Relaxed surfaces of Cs2PtC2 (P-3m1)

Miller indices refer to the conventional cell with roughly a = 5.6 Å, c = 5.2 Å. A slab's termination, or an adsorbate's site, needn't be the most stable one. Unless it was free, the lattice is the bulk crystal's, which may come from another functional.

A (10-10) slab with H added as an adsorbate (4 C, 4 Cs, 1 H and 2 Pt atoms, net moment 0.5 μB), relaxed in r2SCAN with the first 5 atoms held:
11
Lattice="5.216 0 0 0 5.6897 0 0 0 24.5924" pbc="T T F"
Cs 1.534 2.845 7.05
C 1.792 0 8.566
C 3.056 0 8.553
Pt 5.031 0 8.557
Cs 3.82 2.845 10.291
Cs 1.425 0 11.807
C 2.873 2.869 13.55
C 4.14 2.87 13.557
Pt 0.896 2.897 13.724
Cs 3.776 0.006 15.196
H 0.922 3.139 15.319

A (10-10) slab with H added as an adsorbate (4 C, 4 Cs, 1 H and 2 Pt atoms, net moment 0.5 μB), relaxed in r2SCAN with the first 5 atoms held:
11
Lattice="5.216 0 0 0 5.6897 0 0 0 24.5924" pbc="T T F"
Cs 1.534 2.845 7.05
C 1.792 0 8.566
C 3.056 0 8.553
Pt 5.031 0 8.557
Cs 3.82 2.845 10.291
Cs 1.38 0.01 11.797
C 2.394 2.859 13.645
H 4.35 1.102 13.665
Pt 4.372 2.717 13.667
C 1.129 2.854 13.658
Cs 1.956 0.027 15.344

A (10-10) slab with H added as an adsorbate (4 C, 4 Cs, 1 H and 2 Pt atoms, net moment 1 μB), relaxed in r2SCAN with the first 5 atoms held:
11
Lattice="5.216 0 0 0 5.6897 0 0 0 24.5924" pbc="T T F"
Cs 1.534 2.845 7.05
C 1.792 0 8.566
C 3.056 0 8.553
Pt 5.031 0 8.557
Cs 3.82 2.845 10.291
Cs 1.575 0.001 11.792
Pt 0.053 2.847 13.401
C 1.985 2.847 13.431
C 3.232 2.85 13.901
H 3.235 2.853 15.037
Cs 4.423 0.006 15.201

A (10-10) slab (4 C, 4 Cs and 2 Pt atoms), relaxed in r2SCAN with the first 5 atoms held:
10
Lattice="5.216 0 0 0 5.6897 0 0 0 24.5924" pbc="T T F"
Cs 1.534 2.845 7.05
C 1.792 0 8.566
C 3.056 0 8.553
Pt 5.031 0 8.557
Cs 3.82 2.845 10.291
Cs 1.394 0 11.799
Pt 0.198 2.844 13.531
C 2.172 2.845 13.535
C 3.437 2.845 13.522
Cs 3.675 5.689 15.031
